Relaxed structures from a DFT study of the reaction H2O(g) → OH* + H* (dissociative adsorption) at neighbouring atoms of two dimers in one row (bare Si and bare Si) on clean Si(001)-2×1

They can include metastable forms and reference structures, such as a clean host or a free molecule. Learned potentials proposed many of the starting structures, and made any amorphous part.

A slab (H34OSi112), relaxed in r2SCAN+rVV10 with the first 64 atoms held:
147
Lattice="15.3748 0 0 0 15.3748 0 0 0 25" pbc="T T F"
H 1.922 0.789 6
H 5.766 0.789 6
H 9.609 0.789 6
H 13.453 0.789 6
H 1.922 3.055 6
H 5.766 3.055 6
H 9.609 3.055 6
H 13.453 3.055 6
H 1.922 4.633 6
H 5.766 4.633 6
H 9.609 4.633 6
H 13.453 4.633 6
H 1.922 6.899 6
H 5.766 6.899 6
H 9.609 6.899 6
H 13.453 6.899 6
H 1.922 8.476 6
H 5.766 8.476 6
H 9.609 8.476 6
H 13.453 8.476 6
H 1.922 10.742 6
H 5.766 10.742 6
H 9.609 10.742 6
H 13.453 10.742 6
H 1.922 12.32 6
H 5.766 12.32 6
H 9.609 12.32 6
H 13.453 12.32 6
H 1.922 14.586 6
H 5.766 14.586 6
H 9.609 14.586 6
H 13.453 14.586 6
Si 1.922 1.922 6.968
Si 5.766 1.922 6.968
Si 9.609 1.922 6.968
Si 13.453 1.922 6.968
Si 1.922 5.766 6.968
Si 5.766 5.766 6.968
Si 9.609 5.766 6.968
Si 13.453 5.766 6.968
Si 1.922 9.609 6.968
Si 5.766 9.609 6.968
Si 9.609 9.609 6.968
Si 13.453 9.609 6.968
Si 1.922 13.453 6.968
Si 5.766 13.453 6.968
Si 9.609 13.453 6.968
Si 13.453 13.453 6.968
Si 0 1.922 8.327
Si 3.844 1.922 8.327
Si 7.687 1.922 8.327
Si 11.531 1.922 8.327
Si 0 5.766 8.327
Si 3.844 5.766 8.327
Si 7.687 5.766 8.327
Si 11.531 5.766 8.327
Si 0 9.609 8.327
Si 3.844 9.609 8.327
Si 7.687 9.609 8.327
Si 11.531 9.609 8.327
Si 0 13.453 8.327
Si 3.844 13.453 8.327
Si 7.687 13.453 8.327
Si 11.531 13.453 8.327
Si 3.863 0.001 9.684
Si 7.627 -0.001 9.685
Si 11.544 0.001 9.686
Si 15.316 0.002 9.677
Si 3.902 3.841 9.678
Si 7.67 3.842 9.685
Si 11.585 3.844 9.689
Si 15.353 3.843 9.686
Si 3.864 7.687 9.683
Si 7.64 7.691 9.689
Si 11.552 7.689 9.685
Si 15.317 7.686 9.678
Si 3.905 11.532 9.678
Si 7.668 11.531 9.685
Si 11.583 11.528 9.687
Si 15.358 11.531 9.684
Si 1.893 0.001 10.938
Si 1.95 3.843 10.939
Si 1.895 7.687 10.939
Si 1.953 11.532 10.939
Si 9.629 3.849 10.957
Si 9.597 7.707 10.96
Si 9.63 11.523 10.954
Si 9.58 15.371 10.952
Si 13.431 0.008 11.128
Si 5.787 3.834 11.131
Si 13.476 3.845 11.145
Si 5.743 7.687 11.135
Si 13.435 7.68 11.134
Si 5.786 11.535 11.135
Si 13.478 11.529 11.135
Si 5.738 15.373 11.141
Si 1.92 1.922 12.265
Si 9.602 1.92 12.283
Si 1.922 5.765 12.266
Si 9.636 5.781 12.268
Si 1.927 9.609 12.265
Si 9.609 9.621 12.303
Si 9.583 13.444 12.268
Si 1.926 13.454 12.266
Si 5.751 5.755 12.528
Si 5.757 9.61 12.537
Si 13.475 9.604 12.535
Si 5.771 13.456 12.549
Si 13.479 13.462 12.524
Si 5.764 1.919 12.553
Si 13.454 1.919 12.551
Si 13.451 5.764 12.553
Si 0.107 1.813 13.803
Si 7.784 1.799 13.825
Si 3.735 2.028 13.801
Si 11.427 2.022 13.81
Si 3.736 5.654 13.801
Si 11.421 5.697 13.799
Si 7.785 5.795 13.756
Si 0.107 5.872 13.8
Si 0.115 9.497 13.799
Si 7.779 9.607 13.783
Si 11.457 9.61 13.785
Si 3.74 9.718 13.799
Si 3.743 13.346 13.799
Si 11.451 13.418 13.756
Si 7.803 13.507 13.789
Si 0.114 13.563 13.801
Si 10.502 0.017 14.54
Si 0.991 3.843 14.536
Si 8.715 3.806 14.539
Si 2.859 7.687 14.533
Si 0.993 11.53 14.531
Si 2.853 15.372 14.535
Si 10.821 7.667 14.918
Si 10.753 11.528 14.932
Si 8.43 7.691 14.998
Si 8.338 11.548 14.987
Si 10.929 3.854 15.232
Si 8.284 15.338 15.248
Si 0.629 0 15.264
Si 3.215 3.841 15.262
Si 0.636 7.684 15.26
Si 3.215 11.533 15.257
H 7.89 7.656 16.386
O 7.701 11.468 16.512
H 7.699 12.282 17.023

A slab (H34OSi112), relaxed in r2SCAN+rVV10 with the first 64 atoms held:
147
Lattice="15.3748 0 0 0 15.3748 0 0 0 25" pbc="T T F"
H 1.922 0.789 6
H 5.766 0.789 6
H 9.609 0.789 6
H 13.453 0.789 6
H 1.922 3.055 6
H 5.766 3.055 6
H 9.609 3.055 6
H 13.453 3.055 6
H 1.922 4.633 6
H 5.766 4.633 6
H 9.609 4.633 6
H 13.453 4.633 6
H 1.922 6.899 6
H 5.766 6.899 6
H 9.609 6.899 6
H 13.453 6.899 6
H 1.922 8.476 6
H 5.766 8.476 6
H 9.609 8.476 6
H 13.453 8.476 6
H 1.922 10.742 6
H 5.766 10.742 6
H 9.609 10.742 6
H 13.453 10.742 6
H 1.922 12.32 6
H 5.766 12.32 6
H 9.609 12.32 6
H 13.453 12.32 6
H 1.922 14.586 6
H 5.766 14.586 6
H 9.609 14.586 6
H 13.453 14.586 6
Si 1.922 1.922 6.968
Si 5.766 1.922 6.968
Si 9.609 1.922 6.968
Si 13.453 1.922 6.968
Si 1.922 5.766 6.968
Si 5.766 5.766 6.968
Si 9.609 5.766 6.968
Si 13.453 5.766 6.968
Si 1.922 9.609 6.968
Si 5.766 9.609 6.968
Si 9.609 9.609 6.968
Si 13.453 9.609 6.968
Si 1.922 13.453 6.968
Si 5.766 13.453 6.968
Si 9.609 13.453 6.968
Si 13.453 13.453 6.968
Si 0 1.922 8.327
Si 3.844 1.922 8.327
Si 7.687 1.922 8.327
Si 11.531 1.922 8.327
Si 0 5.766 8.327
Si 3.844 5.766 8.327
Si 7.687 5.766 8.327
Si 11.531 5.766 8.327
Si 0 9.609 8.327
Si 3.844 9.609 8.327
Si 7.687 9.609 8.327
Si 11.531 9.609 8.327
Si 0 13.453 8.327
Si 3.844 13.453 8.327
Si 7.687 13.453 8.327
Si 11.531 13.453 8.327
Si 11.544 0 9.686
Si 15.318 0.001 9.677
Si 3.901 3.842 9.68
Si 7.669 3.842 9.687
Si 11.578 3.847 9.694
Si 15.345 3.844 9.691
Si 3.868 7.687 9.687
Si 7.645 7.691 9.687
Si 11.57 7.683 9.674
Si 15.321 7.686 9.678
Si 3.9 11.534 9.676
Si 7.658 11.533 9.677
Si 11.585 11.533 9.68
Si 15.354 11.53 9.687
Si 3.871 15.373 9.691
Si 7.63 15.373 9.687
Si 1.895 0 10.939
Si 1.946 3.843 10.938
Si 1.898 7.685 10.94
Si 9.615 7.686 10.934
Si 1.95 11.531 10.94
Si 9.624 11.542 10.93
Si 9.583 0 10.957
Si 9.622 3.857 10.967
Si 13.43 0.008 11.128
Si 5.788 3.836 11.135
Si 5.752 7.688 11.139
Si 13.442 7.677 11.136
Si 5.779 11.541 11.131
Si 13.469 11.521 11.139
Si 13.466 3.851 11.156
Si 5.749 15.365 11.158
Si 9.639 9.621 12.235
Si 1.919 1.922 12.265
Si 9.601 1.924 12.288
Si 1.916 5.763 12.268
Si 9.647 5.787 12.286
Si 1.927 9.608 12.266
Si 9.542 13.445 12.276
Si 1.922 13.454 12.266
Si 5.75 5.76 12.537
Si 5.764 9.618 12.53
Si 13.457 9.598 12.543
Si 13.474 13.456 12.521
Si 5.763 1.922 12.557
Si 13.45 1.916 12.553
Si 13.427 5.771 12.571
Si 5.782 13.441 12.575
Si 7.827 9.698 13.705
Si 0.104 1.813 13.802
Si 7.783 1.805 13.826
Si 3.731 2.028 13.804
Si 11.426 2.015 13.82
Si 3.731 5.651 13.802
Si 7.777 5.79 13.789
Si 11.398 5.789 13.834
Si 0.097 5.874 13.8
Si 0.108 9.493 13.799
Si 11.44 9.469 13.806
Si 3.745 9.72 13.8
Si 3.738 13.343 13.8
Si 11.442 13.441 13.758
Si 0.108 13.562 13.803
Si 7.804 13.426 13.855
Si 10.456 0.023 14.545
Si 0.981 3.846 14.536
Si 2.86 7.688 14.529
Si 0.982 11.525 14.533
Si 10.48 11.461 14.518
Si 2.85 15.371 14.535
Si 8.735 3.804 14.554
Si 8.638 7.754 14.745
Si 10.946 3.88 15.199
Si 8.261 11.498 15.206
Si 8.252 15.325 15.235
Si 0.626 0 15.265
Si 3.206 3.84 15.265
Si 0.639 7.683 15.258
Si 10.951 7.653 15.252
Si 3.206 11.532 15.257
O 7.947 8.099 16.543
H 7.78 9.068 16.583
H 8.687 7.925 17.153

A slab (H34OSi112), relaxed in r2SCAN+rVV10 with the first 64 atoms held:
147
Lattice="15.3748 0 0 0 15.3748 0 0 0 25" pbc="T T F"
H 1.922 0.789 6
H 5.766 0.789 6
H 9.609 0.789 6
H 13.453 0.789 6
H 1.922 3.055 6
H 5.766 3.055 6
H 9.609 3.055 6
H 13.453 3.055 6
H 1.922 4.633 6
H 5.766 4.633 6
H 9.609 4.633 6
H 13.453 4.633 6
H 1.922 6.899 6
H 5.766 6.899 6
H 9.609 6.899 6
H 13.453 6.899 6
H 1.922 8.476 6
H 5.766 8.476 6
H 9.609 8.476 6
H 13.453 8.476 6
H 1.922 10.742 6
H 5.766 10.742 6
H 9.609 10.742 6
H 13.453 10.742 6
H 1.922 12.32 6
H 5.766 12.32 6
H 9.609 12.32 6
H 13.453 12.32 6
H 1.922 14.586 6
H 5.766 14.586 6
H 9.609 14.586 6
H 13.453 14.586 6
Si 1.922 1.922 6.968
Si 5.766 1.922 6.968
Si 9.609 1.922 6.968
Si 13.453 1.922 6.968
Si 1.922 5.766 6.968
Si 5.766 5.766 6.968
Si 9.609 5.766 6.968
Si 13.453 5.766 6.968
Si 1.922 9.609 6.968
Si 5.766 9.609 6.968
Si 9.609 9.609 6.968
Si 13.453 9.609 6.968
Si 1.922 13.453 6.968
Si 5.766 13.453 6.968
Si 9.609 13.453 6.968
Si 13.453 13.453 6.968
Si 0 1.922 8.327
Si 3.844 1.922 8.327
Si 7.687 1.922 8.327
Si 11.531 1.922 8.327
Si 0 5.766 8.327
Si 3.844 5.766 8.327
Si 7.687 5.766 8.327
Si 11.531 5.766 8.327
Si 0 9.609 8.327
Si 3.844 9.609 8.327
Si 7.687 9.609 8.327
Si 11.531 9.609 8.327
Si 0 13.453 8.327
Si 3.844 13.453 8.327
Si 7.687 13.453 8.327
Si 11.531 13.453 8.327
Si 3.871 0.002 9.692
Si 7.63 0.002 9.686
Si 11.546 -0.001 9.685
Si 3.902 3.842 9.677
Si 7.658 3.842 9.677
Si 11.581 3.842 9.683
Si 15.351 3.845 9.688
Si 3.868 7.687 9.686
Si 7.645 7.684 9.686
Si 11.57 7.691 9.675
Si 15.319 7.689 9.679
Si 3.9 11.533 9.678
Si 7.671 11.533 9.685
Si 11.58 11.529 9.692
Si 15.343 11.53 9.692
Si 15.318 15.373 9.678
Si 1.895 0 10.94
Si 1.95 3.843 10.939
Si 9.62 3.835 10.935
Si 1.897 7.689 10.94
Si 9.614 7.686 10.934
Si 1.946 11.532 10.937
Si 9.585 -0.001 10.952
Si 9.625 11.522 10.964
Si 5.781 3.835 11.134
Si 13.467 3.854 11.141
Si 5.753 7.683 11.138
Si 13.441 7.698 11.138
Si 5.787 11.542 11.13
Si 13.431 15.365 11.129
Si 5.75 0.012 11.157
Si 13.463 11.521 11.16
Si 9.631 5.757 12.244
Si 1.924 1.922 12.268
Si 9.545 1.925 12.272
Si 1.924 5.766 12.265
Si 1.915 9.612 12.266
Si 9.657 9.59 12.276
Si 1.921 13.452 12.266
Si 9.602 13.453 12.289
Si 13.475 1.916 12.522
Si 5.771 5.757 12.535
Si 13.45 5.777 12.546
Si 5.747 9.618 12.525
Si 5.787 1.934 12.576
Si 13.42 9.6 12.579
Si 5.767 13.454 12.554
Si 13.449 13.457 12.555
Si 7.828 5.684 13.731
Si 0.11 1.81 13.804
Si 11.442 1.927 13.756
Si 3.742 2.034 13.801
Si 3.746 5.653 13.796
Si 0.105 5.876 13.797
Si 11.431 5.908 13.808
Si 0.096 9.501 13.8
Si 7.78 9.597 13.761
Si 11.388 9.571 13.846
Si 3.733 9.728 13.798
Si 3.736 13.349 13.802
Si 11.426 13.355 13.823
Si 0.106 13.559 13.803
Si 7.784 13.578 13.828
Si 7.811 1.944 13.852
Si 2.856 0.006 14.537
Si 0.982 3.846 14.534
Si 10.481 3.908 14.514
Si 2.861 7.688 14.521
Si 0.985 11.527 14.538
Si 10.451 15.347 14.544
Si 8.733 11.577 14.551
Si 8.64 7.648 14.744
Si 8.27 3.867 15.207
Si 10.941 11.489 15.199
Si 8.248 0.051 15.25
Si 3.207 3.844 15.259
Si 0.644 7.689 15.25
Si 10.946 7.708 15.28
Si 3.212 11.537 15.265
Si 0.631 15.372 15.265
H 6.824 7.536 16.476
O 7.792 7.506 16.529
H 8.02 6.628 16.887
